Relaxed surfaces of MoNiP (P-62m)

Miller indices refer to the conventional cell with roughly a = 5.9 Å, c = 3.7 Å. A slab's termination, or an adsorbate's site, needn't be the most stable one. Unless it was free, the lattice is the bulk crystal's, which may come from another functional.

A (11-21) slab (12 Mo, 12 Ni and 12 P atoms), relaxed in r2SCAN with the first 18 atoms held:
36
Lattice="6.9058 0 0 -0.4234 6.8928 0 0 0 22.6045" pbc="T T F"
Ni 0.397 0.422 9.586
P 2.02 2.148 9.583
Mo 5.051 5.371 9.977
Ni 4.255 2.683 10.154
Ni 2.417 4.411 10.154
Mo 3.031 0.183 10.532
Mo -0.004 3.037 10.532
P 5.473 0.924 10.729
P 0.586 5.519 10.729
Ni 2.417 2.57 11.879
P 4.039 4.295 11.875
Mo 0.588 0.625 12.269
Ni 6.274 4.83 12.447
Ni 4.437 6.559 12.447
Mo 5.051 2.33 12.825
Mo 2.016 5.184 12.825
P 3.029 0.774 13.022
P 0.586 3.071 13.022
P 0.018 0.019 7.361
Ni 4.962 5.276 7.436
Mo 3.008 3.198 7.835
Ni 2.223 0.591 7.857
Ni 0.454 2.255 7.857
P 5.507 3.333 8.215
P 2.989 5.701 8.215
Mo 4.842 0.89 8.335
Mo 0.592 4.887 8.335
Ni 4.451 4.733 14.302
P 6.078 6.463 14.266
Mo 2.601 2.766 14.495
Ni 1.772 0.12 14.721
Ni 0.011 1.776 14.721
Mo 4.39 0.601 14.923
Mo 0.331 4.419 14.923
P 5.106 2.866 15.372
P 2.548 5.272 15.372

A (11-21) slab (12 Mo, 12 Ni and 12 P atoms), relaxed in r2SCAN with the first 20 atoms held:
36
Lattice="6.9058 0 0 -0.4234 6.8928 0 0 0 22.6045" pbc="T T F"
P 0.018 0.019 6.111
Ni 4.962 5.276 6.186
Ni 2.223 0.591 6.607
Ni 0.454 2.255 6.607
Mo 3.008 3.198 6.585
P 5.507 3.333 6.965
P 2.989 5.701 6.965
Mo 4.842 0.89 7.085
Mo 0.592 4.887 7.085
Ni 0.397 0.422 8.336
P 2.02 2.148 8.333
Mo 5.051 5.371 8.727
Ni 4.255 2.683 8.904
Ni 2.417 4.411 8.904
Mo 3.031 0.183 9.282
Mo -0.004 3.037 9.282
P 5.473 0.924 9.479
P 0.586 5.519 9.479
Ni 2.417 2.57 10.629
P 4.039 4.295 10.625
Mo 0.57 0.606 11.015
Ni 6.278 4.838 11.187
Ni 4.444 6.563 11.187
Mo 5.048 2.352 11.599
Mo 2.038 5.182 11.599
P 2.96 0.726 11.723
P 0.543 2.999 11.723
P 6.061 6.445 13.02
Ni 4.45 4.732 13.061
Mo 2.587 2.751 13.246
Ni 1.749 0.099 13.482
Ni -0.009 1.752 13.482
Mo 4.351 0.621 13.635
Mo 0.353 4.381 13.635
P 5.097 2.864 14.137
P 2.546 5.263 14.137

A (11-21) slab (12 Mo, 12 Ni and 12 P atoms), relaxed in r2SCAN with the first 20 atoms held:
36
Lattice="6.9058 0 0 -0.4234 6.8928 0 0 0 22.6045" pbc="T T F"
P 5.106 2.866 5.982
P 2.548 5.272 5.982
Mo 4.39 0.601 6.432
Mo 0.331 4.419 6.432
Ni 1.772 0.12 6.634
Ni 0.011 1.776 6.634
Mo 2.601 2.766 6.859
Ni 4.451 4.733 7.052
P 6.078 6.463 7.088
P 3.029 0.774 8.333
P 0.586 3.071 8.333
Mo 5.051 2.33 8.53
Mo 2.016 5.184 8.53
Ni 6.274 4.83 8.908
Ni 4.437 6.559 8.908
Mo 0.588 0.625 9.085
Ni 2.417 2.57 9.476
P 4.039 4.295 9.479
P 5.473 0.924 10.625
P 0.586 5.519 10.625
Mo 3.042 0.162 10.849
Mo -0.024 3.046 10.849
Ni 4.285 2.718 11.204
Ni 2.45 4.444 11.204
Mo 5.026 5.345 11.348
Ni 0.38 0.404 11.727
P 1.997 2.124 11.743
Mo 4.825 0.881 13.012
Mo 0.584 4.87 13.012
P 5.495 3.319 13.15
P 2.975 5.688 13.15
Ni 2.204 0.576 13.487
Ni 0.439 2.235 13.487
Mo 2.987 3.176 13.5
Ni 4.953 5.267 13.904
P 0.006 0.006 13.973

A (11-21) slab with N added as an adsorbate (12 Mo, 1 N, 12 Ni and 12 P atoms), relaxed in r2SCAN with the first 20 atoms held:
37
Lattice="6.9058 0 0 -0.4234 6.8928 0 0 0 22.6045" pbc="T T F"
P 5.106 2.866 5.982
P 2.548 5.272 5.982
Mo 4.39 0.601 6.432
Mo 0.331 4.419 6.432
Ni 1.772 0.12 6.634
Ni 0.011 1.776 6.634
Mo 2.601 2.766 6.859
Ni 4.451 4.733 7.052
P 6.078 6.463 7.088
P 3.029 0.774 8.333
P 0.586 3.071 8.333
Mo 5.051 2.33 8.53
Mo 2.016 5.184 8.53
Ni 6.274 4.83 8.908
Ni 4.437 6.559 8.908
Mo 0.588 0.625 9.085
Ni 2.417 2.57 9.476
P 4.039 4.295 9.479
P 5.473 0.924 10.625
P 0.586 5.519 10.625
Mo 3.026 0.159 10.819
Mo -0.011 3.057 10.85
Ni 4.276 2.701 11.2
Ni 2.421 4.439 11.236
Mo 5.043 5.326 11.343
Ni 0.388 0.384 11.749
P 2.005 2.1 11.752
Mo 4.874 0.853 13.016
P 5.437 3.282 13.092
P 3.024 5.734 13.056
Mo 0.631 4.797 13.19
Ni 2.194 0.529 13.465
Ni 0.378 2.191 13.612
Mo 2.92 3.179 13.608
Ni 4.935 5.216 13.898
P 6.48 6.85 14.019
N 1.327 3.567 14.538

A (11-21) slab with N added as an adsorbate (12 Mo, 1 N, 12 Ni and 12 P atoms), relaxed in r2SCAN with the first 20 atoms held:
37
Lattice="6.9058 0 0 -0.4234 6.8928 0 0 0 22.6045" pbc="T T F"
P 5.106 2.866 5.982
P 2.548 5.272 5.982
Mo 4.39 0.601 6.432
Mo 0.331 4.419 6.432
Ni 1.772 0.12 6.634
Ni 0.011 1.776 6.634
Mo 2.601 2.766 6.859
Ni 4.451 4.733 7.052
P 6.078 6.463 7.088
P 3.029 0.774 8.333
P 0.586 3.071 8.333
Mo 5.051 2.33 8.53
Mo 2.016 5.184 8.53
Ni 6.274 4.83 8.908
Ni 4.437 6.559 8.908
Mo 0.588 0.625 9.085
Ni 2.417 2.57 9.476
P 4.039 4.295 9.479
P 5.473 0.924 10.625
P 0.586 5.519 10.625
Mo 3.028 0.157 10.842
Mo -0.029 3.031 10.842
Ni 4.28 2.708 11.209
Ni 2.441 4.438 11.209
Mo 5.033 5.352 11.368
Ni 0.398 0.423 11.746
P 2.003 2.13 11.665
Mo 4.869 0.861 13
Mo 0.561 4.913 13
P 5.519 3.314 13.139
P 2.969 5.712 13.139
Ni 2.19 0.574 13.61
Ni 0.439 2.221 13.61
Mo 2.963 3.151 13.569
Ni 4.896 5.206 13.92
P 6.412 6.818 13.973
N 2.017 2.145 14.708

A (11-21) slab with O added as an adsorbate (12 Mo, 12 Ni, 1 O and 12 P atoms), relaxed in r2SCAN with the first 20 atoms held:
37
Lattice="6.9058 0 0 -0.4234 6.8928 0 0 0 22.6045" pbc="T T F"
P 5.106 2.866 5.982
P 2.548 5.272 5.982
Mo 4.39 0.601 6.432
Mo 0.331 4.419 6.432
Ni 1.772 0.12 6.634
Ni 0.011 1.776 6.634
Mo 2.601 2.766 6.859
Ni 4.451 4.733 7.052
P 6.078 6.463 7.088
P 3.029 0.774 8.333
P 0.586 3.071 8.333
Mo 5.051 2.33 8.53
Mo 2.016 5.184 8.53
Ni 6.274 4.83 8.908
Ni 4.437 6.559 8.908
Mo 0.588 0.625 9.085
Ni 2.417 2.57 9.476
P 4.039 4.295 9.479
P 5.473 0.924 10.625
P 0.586 5.519 10.625
Mo -0.018 3.031 10.814
Mo 3.047 0.168 10.85
Ni 4.283 2.7 11.216
Ni 2.44 4.431 11.2
Mo 5.015 5.357 11.351
Ni 0.355 0.403 11.754
P 1.98 2.129 11.751
Mo 0.566 4.879 13.014
Mo 4.755 0.894 13.121
P 5.532 3.347 13.061
P 2.951 5.573 13.111
Ni 0.406 2.213 13.463
Ni 2.171 0.472 13.583
Mo 3.055 3.03 13.596
Ni 4.911 5.22 13.916
P 6.439 6.862 13.985
O 3.476 1.457 14.632

A (11-21) slab with O added as an adsorbate (12 Mo, 12 Ni, 1 O and 12 P atoms), relaxed in r2SCAN with the first 20 atoms held:
37
Lattice="6.9058 0 0 -0.4234 6.8928 0 0 0 22.6045" pbc="T T F"
P 5.106 2.866 5.982
P 2.548 5.272 5.982
Mo 4.39 0.601 6.432
Mo 0.331 4.419 6.432
Ni 1.772 0.12 6.634
Ni 0.011 1.776 6.634
Mo 2.601 2.766 6.859
Ni 4.451 4.733 7.052
P 6.078 6.463 7.088
P 3.029 0.774 8.333
P 0.586 3.071 8.333
Mo 5.051 2.33 8.53
Mo 2.016 5.184 8.53
Ni 6.274 4.83 8.908
Ni 4.437 6.559 8.908
Mo 0.588 0.625 9.085
Ni 2.417 2.57 9.476
P 4.039 4.295 9.479
P 5.473 0.924 10.625
P 0.586 5.519 10.625
Mo 3.025 0.159 10.843
Mo -0.027 3.029 10.843
Ni 4.281 2.716 11.213
Ni 2.448 4.44 11.213
Mo 5.03 5.348 11.352
Ni 0.395 0.42 11.744
P 2.01 2.138 11.71
Mo 4.841 0.851 12.989
Mo 0.553 4.884 12.989
P 5.488 3.3 13.117
P 2.957 5.68 13.117
Ni 2.187 0.539 13.572
Ni 0.404 2.216 13.572
Mo 2.945 3.131 13.604
Ni 4.879 5.188 13.899
P 6.4 6.805 13.967
O 2.009 2.136 14.822

A (11-21) slab with O added as an adsorbate (12 Mo, 12 Ni, 1 O and 12 P atoms), relaxed in r2SCAN with the first 20 atoms held:
37
Lattice="6.9058 0 0 -0.4234 6.8928 0 0 0 22.6045" pbc="T T F"
P 5.106 2.866 5.982
P 2.548 5.272 5.982
Mo 4.39 0.601 6.432
Mo 0.331 4.419 6.432
Ni 1.772 0.12 6.634
Ni 0.011 1.776 6.634
Mo 2.601 2.766 6.859
Ni 4.451 4.733 7.052
P 6.078 6.463 7.088
P 3.029 0.774 8.333
P 0.586 3.071 8.333
Mo 5.051 2.33 8.53
Mo 2.016 5.184 8.53
Ni 6.274 4.83 8.908
Ni 4.437 6.559 8.908
Mo 0.588 0.625 9.085
Ni 2.417 2.57 9.476
P 4.039 4.295 9.479
P 5.473 0.924 10.625
P 0.586 5.519 10.625
Mo 3.029 0.176 10.826
Mo -0.01 3.034 10.826
Ni 4.262 2.702 11.226
Ni 2.435 4.419 11.227
Mo 5.023 5.342 11.362
Ni 0.373 0.397 11.722
P 2.016 2.144 11.802
Mo 4.826 0.853 13.014
Mo 0.554 4.87 13.014
P 5.472 3.319 13.1
P 2.976 5.666 13.1
Ni 2.19 0.531 13.426
Ni 0.394 2.219 13.426
Mo 2.993 3.185 13.881
Ni 4.924 5.237 13.915
P 6.464 6.875 13.973
O 2.657 2.818 15.491
